Relaxed structures: Cm InGa3N4(010) [wurtzite (11-20)] on Cmc21 Ca3Ti2O7(100)

1 cell of InGa3N4(010) on 2 of Ca3Ti2O7(100), with [001] along [001]; the film is strained by +1.3% and −4.2% in the plane and +1.5% along its normal. The learned potential PET-MAD placed the film on the substrate, for up to three pairs of terminations. DFT then relaxed up to 6 Å on each side of the interface, with the rest of the substrate held and the rest of the film rigid, and the same atoms of each slab alone.

The interface (24 Ca, 42 Ga, 14 In, 56 N, 56 O and 16 Ti atoms), relaxed in r2SCAN+rVV10:
208
Lattice="0 5.4357 0 -10.7991 0 0 0 0 56" pbc="T T F"
O -7.094 0.065 7.555
O -1.694 0.065 7.555
O -9.101 2.784 7.555
O -3.701 2.784 7.555
Ca -9.342 0.459 7.766
Ca -3.943 0.459 7.766
Ca -6.848 3.181 7.767
Ca -1.449 3.181 7.767
O -5.648 1.801 9.178
O -0.248 1.801 9.178
O -10.547 4.52 9.178
O -5.148 4.52 9.178
Ti -6.745 0.261 9.41
Ti -1.346 0.261 9.41
Ti -9.449 2.978 9.409
Ti -4.05 2.978 9.409
O -8.344 1.294 9.711
O -2.944 1.294 9.711
O -7.853 4.013 9.712
O -2.453 4.013 9.712
Ca -9.436 0.009 11.373
Ca -4.036 0.009 11.373
O -6.367 0.291 11.358
O -0.968 0.291 11.358
Ca -6.759 2.73 11.374
Ca -1.359 2.73 11.374
O -9.83 3.008 11.359
O -4.431 3.008 11.359
O -8.308 1.343 12.982
O -2.909 1.343 12.982
O -7.89 4.061 12.982
O -2.491 4.061 12.982
Ti -6.747 0.228 13.277
Ti -1.348 0.228 13.277
Ti -9.451 2.946 13.277
Ti -4.052 2.946 13.277
O -5.61 1.768 13.515
O -0.211 1.768 13.515
O -10.588 4.486 13.515
O -5.189 4.486 13.515
Ca -9.406 0.407 14.989
Ca -4.006 0.407 14.989
Ca -6.793 3.125 14.989
Ca -1.393 3.125 14.989
O -7.086 0.103 15.183
O -1.687 0.103 15.183
O -9.112 2.821 15.183
O -3.713 2.821 15.183
O -9.786 0.103 17.216
O -4.387 0.103 17.216
O -6.413 2.821 17.216
O -1.013 2.821 17.216
Ca -6.706 0.407 17.411
Ca -1.306 0.407 17.411
Ca -9.493 3.125 17.411
Ca -4.093 3.125 17.411
O -8.31 1.768 18.885
O -2.911 1.768 18.885
O -7.888 4.486 18.885
O -2.489 4.486 18.885
Ti -9.447 0.228 19.123
Ti -4.048 0.228 19.123
Ti -6.751 2.946 19.123
Ti -1.352 2.946 19.123
O -5.609 1.343 19.417
O -0.209 1.343 19.417
O -10.59 4.061 19.417
O -5.191 4.061 19.417
O -3.661 0.25 21.027
Ca -4.079 2.699 21.041
O -7.124 3.04 21.046
Ca -6.756 0.014 21.057
Ca -1.317 0.019 21.077
O -9.103 0.255 21.056
Ca -9.489 2.707 21.065
O -1.691 3.044 21.053
O -5.583 1.368 22.655
O -0.166 1.382 22.738
O -5.177 4.053 22.728
O -10.593 4.079 22.785
Ti -4.066 0.137 22.928
Ti -9.447 0.139 22.985
O -2.872 1.751 23.037
Ti -6.798 2.905 22.973
Ti -1.432 2.906 22.977
O -8.26 1.74 23.09
O -7.882 4.473 23.202
O -2.481 4.479 23.222
Ca -9.627 2.78 24.609
Ca -4.166 2.78 24.631
Ca -6.797 0.425 24.71
Ca -1.315 0.39 24.73
O -4.27 0.389 24.792
O -9.632 0.345 24.923
O -6.473 2.766 24.938
O -1.157 2.737 24.973
N -8.921 3.378 26.628
N -3.575 3.218 26.783
Ga -1.68 3.35 26.846
Ga -7.037 3.377 26.821
Ga -9.765 5.076 26.808
In -4.374 5.162 26.804
N -0.895 5.096 26.891
N -6.461 5.176 26.854
In -9.724 2.462 28.327
N -9.019 0.486 28.386
Ga -7.067 0.599 28.431
Ga -1.557 0.577 28.447
N -3.486 0.707 28.385
N -6.3 2.423 28.395
Ga -4.279 2.445 28.398
N -1.04 2.429 28.426
N -8.903 3.385 30.025
N -3.619 3.213 30.065
Ga -6.974 3.317 30.061
Ga -1.663 3.314 30.065
Ga -9.689 5.13 30.055
N -0.896 5.133 30.093
N -6.463 5.183 30.084
In -4.343 5.189 30.052
N -9.026 0.489 31.709
Ga -7.072 0.601 31.709
Ga -1.564 0.591 31.709
N -3.494 0.684 31.709
N -6.297 2.425 31.71
Ga -4.29 2.422 31.709
In -9.739 2.465 31.709
N -1.066 2.466 31.71
N -3.626 3.207 33.366
Ga -6.963 3.309 33.366
Ga -1.672 3.319 33.366
N -8.894 3.401 33.366
Ga -9.689 5.14 33.366
N -0.897 5.143 33.366
N -6.465 5.184 33.366
In -4.34 5.182 33.366
N -9.026 0.489 35.022
Ga -7.072 0.601 35.023
Ga -1.564 0.591 35.023
N -3.494 0.684 35.023
N -6.297 2.425 35.023
Ga -4.29 2.422 35.023
In -9.739 2.465 35.023
N -1.066 2.466 35.023
N -3.626 3.207 36.679
Ga -6.963 3.309 36.679
Ga -1.672 3.319 36.679
N -8.894 3.401 36.679
Ga -9.689 5.14 36.679
N -0.897 5.143 36.679
N -6.465 5.184 36.68
In -4.34 5.182 36.679
N -9.026 0.489 38.335
Ga -7.072 0.601 38.336
Ga -1.564 0.591 38.336
N -3.494 0.684 38.336
N -6.297 2.425 38.336
Ga -4.29 2.422 38.336
In -9.739 2.465 38.336
N -1.066 2.466 38.336
N -3.626 3.207 39.992
Ga -6.963 3.309 39.992
Ga -1.672 3.319 39.992
N -8.894 3.401 39.992
Ga -9.689 5.14 39.992
N -0.897 5.143 39.993
N -6.465 5.184 39.993
In -4.34 5.182 39.992
N -9.026 0.489 41.649
Ga -7.072 0.601 41.649
Ga -1.564 0.591 41.649
N -3.494 0.684 41.649
N -6.297 2.425 41.649
Ga -4.29 2.422 41.649
In -9.739 2.465 41.649
N -1.066 2.466 41.649
N -3.626 3.207 43.305
Ga -6.963 3.309 43.305
Ga -1.672 3.319 43.306
N -8.894 3.401 43.305
Ga -9.689 5.14 43.305
N -0.897 5.143 43.306
N -6.465 5.184 43.306
In -4.34 5.182 43.305
Ga -7.068 0.611 44.915
Ga -1.578 0.616 44.924
N -6.305 2.428 44.93
Ga -4.292 2.401 44.942
N -1.056 2.482 44.944
N -9.024 0.485 44.969
N -3.514 0.649 45.008
In -9.726 2.477 44.99
N -6.435 5.159 46.541
N -3.583 3.181 46.599
Ga -6.971 3.327 46.591
Ga -1.626 3.357 46.619
N -0.898 5.183 46.604
N -8.907 3.404 46.707
In -4.32 5.128 46.734
Ga -9.674 5.16 46.672
Ga -7.154 0.781 47.96
Ga -1.742 0.818 47.999
Ga -4.394 2.208 48.041
N -6.234 2.393 48.115
N -1.042 2.52 48.243
N -8.941 0.484 48.303
In -9.808 2.368 48.31
N -3.522 0.623 48.458

The strained slab of Cm InGa3N4(010) [wurtzite (11-20)] alone (42 Ga, 14 In and 56 N atoms), relaxed in r2SCAN+rVV10:
112
Lattice="0 5.4357 0 -10.7991 0 0 0 0 35.84" pbc="T T F"
N -8.925 3.345 6.966
N -3.553 3.215 7.136
In -4.409 5.103 7.09
N -6.445 5.233 7.195
N -0.844 5.107 7.314
Ga -7.148 3.536 7.435
Ga -9.8 4.929 7.38
Ga -1.767 3.498 7.475
N -3.515 0.688 8.71
In -9.723 2.408 8.69
N -8.982 0.463 8.828
Ga -7.026 0.638 8.813
Ga -1.581 0.609 8.833
Ga -4.282 2.444 8.759
N -6.3 2.461 8.831
N -1.034 2.438 8.888
N -8.915 3.365 10.419
In -4.33 5.196 10.43
N -3.626 3.204 10.462
Ga -6.982 3.334 10.504
Ga -1.671 3.327 10.511
Ga -9.693 5.116 10.482
N -0.908 5.146 10.501
N -6.455 5.197 10.49
N -9.029 0.488 12.121
Ga -7.075 0.6 12.122
Ga -1.567 0.59 12.121
N -3.497 0.682 12.121
N -6.3 2.424 12.122
Ga -4.293 2.421 12.121
In -9.742 2.463 12.121
N -1.069 2.464 12.122
N -3.629 3.205 13.778
Ga -6.967 3.308 13.778
Ga -1.675 3.318 13.778
N -8.897 3.4 13.778
Ga -9.693 5.139 13.778
N -0.901 5.141 13.778
N -6.468 5.182 13.778
In -4.343 5.181 13.778
N -9.029 0.488 15.434
Ga -7.075 0.6 15.435
Ga -1.567 0.59 15.435
N -3.497 0.682 15.435
N -6.3 2.424 15.435
Ga -4.293 2.421 15.435
In -9.742 2.463 15.435
N -1.069 2.464 15.435
N -3.629 3.205 17.091
Ga -6.967 3.308 17.091
Ga -1.675 3.318 17.091
N -8.897 3.4 17.091
Ga -9.693 5.139 17.091
N -0.901 5.141 17.092
N -6.468 5.182 17.092
In -4.343 5.181 17.091
N -9.029 0.488 18.748
Ga -7.075 0.6 18.748
Ga -1.567 0.59 18.748
N -3.497 0.682 18.748
N -6.3 2.424 18.748
Ga -4.293 2.421 18.748
In -9.742 2.463 18.748
N -1.069 2.464 18.748
N -3.629 3.205 20.404
Ga -6.967 3.308 20.404
Ga -1.675 3.318 20.404
N -8.897 3.4 20.404
Ga -9.693 5.139 20.404
N -0.901 5.141 20.405
N -6.468 5.182 20.405
In -4.343 5.181 20.404
N -9.029 0.488 22.061
Ga -7.075 0.6 22.061
Ga -1.567 0.59 22.061
N -3.497 0.682 22.061
N -6.3 2.424 22.061
Ga -4.293 2.421 22.061
In -9.742 2.463 22.061
N -1.069 2.464 22.061
N -3.629 3.205 23.717
Ga -6.967 3.308 23.718
Ga -1.675 3.318 23.718
N -8.897 3.4 23.718
Ga -9.693 5.139 23.718
N -0.901 5.141 23.718
N -6.468 5.182 23.718
In -4.343 5.181 23.718
Ga -7.071 0.61 25.327
Ga -1.581 0.614 25.336
N -6.308 2.427 25.342
N -9.028 0.483 25.381
N -3.517 0.648 25.42
Ga -4.295 2.399 25.354
In -9.73 2.475 25.402
N -1.06 2.48 25.356
N -3.586 3.179 27.012
Ga -6.974 3.325 27.003
Ga -1.63 3.356 27.031
N -6.438 5.158 26.953
N -0.901 5.182 27.016
N -8.911 3.403 27.119
In -4.323 5.126 27.146
Ga -9.677 5.159 27.084
Ga -7.158 0.779 28.372
Ga -1.745 0.817 28.411
Ga -4.397 2.206 28.453
N -6.237 2.391 28.527
N -8.944 0.483 28.716
In -9.811 2.366 28.722
N -1.046 2.519 28.655
N -3.525 0.621 28.87
